Relaxed point defects in CaBa3Al8 (Pmma)

Each is one defect in a periodic cell, named by the atoms that it adds and removes. Nearby atoms may have rearranged, and its site needn't be the most stable one. Unless it was free, the lattice is the bulk crystal's, which may come from another functional.

One interstitial N atom (Al32Ba12Ca4N), relaxed in r2SCAN with the lattice free:
49
Lattice="-0.0405 16.4099 7.8787 4.8945 -16.4099 -0.025 -0.0001 32.8199 0.0001" pbc="T T T"
Al 1.251 18.875 0.645
Al 1.198 -2.48 0.676
Al 1.202 5.453 0.682
Al 1.198 10.981 0.677
Al 1.199 13.944 0.672
Al 1.202 21.852 0.669
Al 1.202 27.388 0.678
Al 1.04 2.435 0.798
Ba 3.637 -8.206 1.417
Ca 3.507 0.128 1.439
Ba 3.644 8.218 1.414
Ca 3.624 16.406 1.552
Ba 3.634 3.956 2.315
Ba 3.649 -3.992 2.407
Ba 3.641 12.406 2.409
Ba 3.644 20.43 2.424
Al 1.198 6.769 3.185
Al 1.187 9.658 3.192
Al 1.167 15.076 3.186
Al 1.179 17.774 3.17
Al 1.187 23.144 3.196
Al 1.191 26.059 3.194
Al 1.196 31.472 3.195
Al 1.139 34.17 3.276
Al 3.677 17.76 4.527
Al 3.65 -1.334 4.617
Al 3.637 1.364 4.633
Al 3.629 6.734 4.607
Al 3.626 9.649 4.609
Al 3.62 15.062 4.608
Al 3.618 23.179 4.618
Al 3.629 26.068 4.611
Ba 1.167 12.418 5.395
Ba 1.175 28.816 5.394
Ba 1.172 36.84 5.378
Ba 1.182 20.366 5.488
Ca 1.192 32.816 6.251
Ca 1.309 16.537 6.363
Ba 1.173 24.628 6.389
Ba 1.179 41.024 6.386
Al 3.776 18.845 7.005
Al 3.614 5.442 7.134
Al 3.614 10.978 7.125
Al 3.618 13.93 7.127
Al 3.614 21.863 7.121
Al 3.619 27.391 7.126
Al 3.618 30.354 7.131
Al 3.565 35.285 7.158
N 2.388 18.007 7.841
